Relaxed structures: Cs2GeF2Br2Cl2

In Cs2GeF2Br2Cl2, every Ge atom was replaced by Si, Ti, Sn or Pb. Each began in the structure of Cs2GeF2Br2Cl2, and the atoms and the lattice relaxed within its symmetry.

Cs2GeF2Br2Cl2 (Fmmm), relaxed in PBEsol (ABINIT) (doubtful: two programs disagree under PBEsol):
{"group": "Fmmm", "cell": {"a": 9.872, "b": 10.29, "c": 10.494}, "sites": [["Br", "8g", 0.2492, 0, 0.5], ["Cl", "8i", 0, 0, 0.2211], ["Cs", "8f", 0.25, 0.25, 0.25], ["F", "8h", 0, 0.1768, 0], ["Ge", "4a", 0, 0, 0]]}

Cs2SiF2Br2Cl2 (Fmmm), relaxed in PBEsol (ABINIT) (doubtful: two programs disagree under PBEsol):
{"group": "Fmmm", "cell": {"a": 10.045, "b": 10.064, "c": 10.569}, "sites": [["Br", "8h", 0, 0.2426, 0], ["Cl", "8i", 0, 0, 0.2123], ["Cs", "8f", 0.25, 0.25, 0.25], ["F", "8g", 0.1643, 0, 0], ["Si", "4a", 0, 0, 0]]}

Cs2TiF2Br2Cl2 (Fmmm), unstable to distortion according to a learned potential, relaxed in PBEsol (ABINIT) (doubtful: two programs disagree under PBEsol):
{"group": "Fmmm", "cell": {"a": 10.06, "b": 10.146, "c": 10.55}, "sites": [["Br", "8g", 0.2478, 0, 0.5], ["Cl", "8i", 0, 0, 0.2245], ["Cs", "8f", 0.25, 0.25, 0.25], ["F", "8h", 0, 0.1804, 0], ["Ti", "4a", 0, 0, 0]]}

Cs2TiF2Br2Cl2 (Fmmm), unstable to distortion according to a learned potential, relaxed in r2SCAN (VASP) (doubtful: two programs disagree under PBEsol):
{"group": "Fmmm", "cell": {"a": 9.964, "b": 10.312, "c": 10.686}, "sites": [["Br", "8g", 0.2441, 0, 0.5], ["Cl", "8i", 0, 0, 0.2221], ["Cs", "8f", 0.25, 0.25, 0.25], ["F", "8h", 0, 0.1783, 0], ["Ti", "4a", 0, 0, 0]]}

Cs2SnF2Br2Cl2 (Fmmm), unstable to distortion according to a learned potential, relaxed in PBEsol (ABINIT) (doubtful: two programs disagree under PBEsol):
{"group": "Fmmm", "cell": {"a": 10.015, "b": 10.359, "c": 10.68}, "sites": [["Br", "8g", 0.2409, 0, 0.5], ["Cl", "8i", 0, 0, 0.23], ["Cs", "8f", 0.25, 0.25, 0.25], ["F", "8h", 0, 0.1918, 0], ["Sn", "4a", 0, 0, 0]]}

Cs2SnF2Br2Cl2 (Fmmm), unstable to distortion according to a learned potential, relaxed in r2SCAN (VASP) (doubtful: two programs disagree under PBEsol):
{"group": "Fmmm", "cell": {"a": 9.953, "b": 10.542, "c": 10.713}, "sites": [["Br", "8g", 0.239, 0, 0.5], ["Cl", "8i", 0, 0, 0.229], ["Cs", "8f", 0.25, 0.25, 0.25], ["F", "8h", 0, 0.1891, 0], ["Sn", "4a", 0, 0, 0]]}

Cs2PbF2Br2Cl2 (Fmmm), unstable to distortion according to a learned potential, relaxed in PBEsol (ABINIT):
{"group": "Fmmm", "cell": {"a": 9.933, "b": 10.504, "c": 10.711}, "sites": [["Br", "8g", 0.2322, 0, 0.5], ["Cl", "8i", 0, 0, 0.2386], ["Cs", "8f", 0.25, 0.25, 0.25], ["F", "8h", 0, 0.2016, 0], ["Pb", "4a", 0, 0, 0]]}

Cs2PbF2Br2Cl2 (Fmmm), unstable to distortion according to a learned potential, relaxed in r2SCAN (VASP):
{"group": "Fmmm", "cell": {"a": 9.917, "b": 10.62, "c": 10.841}, "sites": [["Br", "8g", 0.2315, 0, 0.5], ["Cl", "8i", 0, 0, 0.2355], ["Cs", "8f", 0.25, 0.25, 0.25], ["F", "8h", 0, 0.1991, 0], ["Pb", "4a", 0, 0, 0]]}

Cs2SnF2Br2Cl2 (Fmmm), held on the lattice of Cs2GeF2Br2Cl2, relaxed in HSE06 (VASP) (doubtful: two programs disagree under PBEsol):
{"group": "Fmmm", "cell": {"a": 10.154, "b": 10.448, "c": 10.713}, "sites": [["Br", "8g", 0.2449, 0, 0.5], ["Cl", "8i", 0, 0, 0.2283], ["Cs", "8f", 0.25, 0.25, 0.25], ["F", "8h", 0, 0.1898, 0], ["Sn", "4a", 0, 0, 0]]}

Cs2SnF2Br2Cl2 (Fmmm), held on the lattice of Cs2GeF2Br2Cl2, relaxed in PBEsol (ABINIT) (doubtful: two programs disagree under PBEsol):
{"group": "Fmmm", "cell": {"a": 9.877, "b": 10.291, "c": 10.5}, "sites": [["Br", "8g", 0.2378, 0, 0.5], ["Cl", "8i", 0, 0, 0.2338], ["Cs", "8f", 0.25, 0.25, 0.25], ["F", "8h", 0, 0.1933, 0], ["Sn", "4a", 0, 0, 0]]}

Cs2SnF2Br2Cl2 (Fmmm), held on the lattice of Cs2GeF2Br2Cl2, relaxed in r2SCAN (VASP) (doubtful: two programs disagree under PBEsol):
{"group": "Fmmm", "cell": {"a": 9.803, "b": 10.453, "c": 10.561}, "sites": [["Br", "8g", 0.2355, 0, 0.5], ["Cl", "8i", 0, 0, 0.2317], ["Cs", "8f", 0.25, 0.25, 0.25], ["F", "8h", 0, 0.1909, 0], ["Sn", "4a", 0, 0, 0]]}
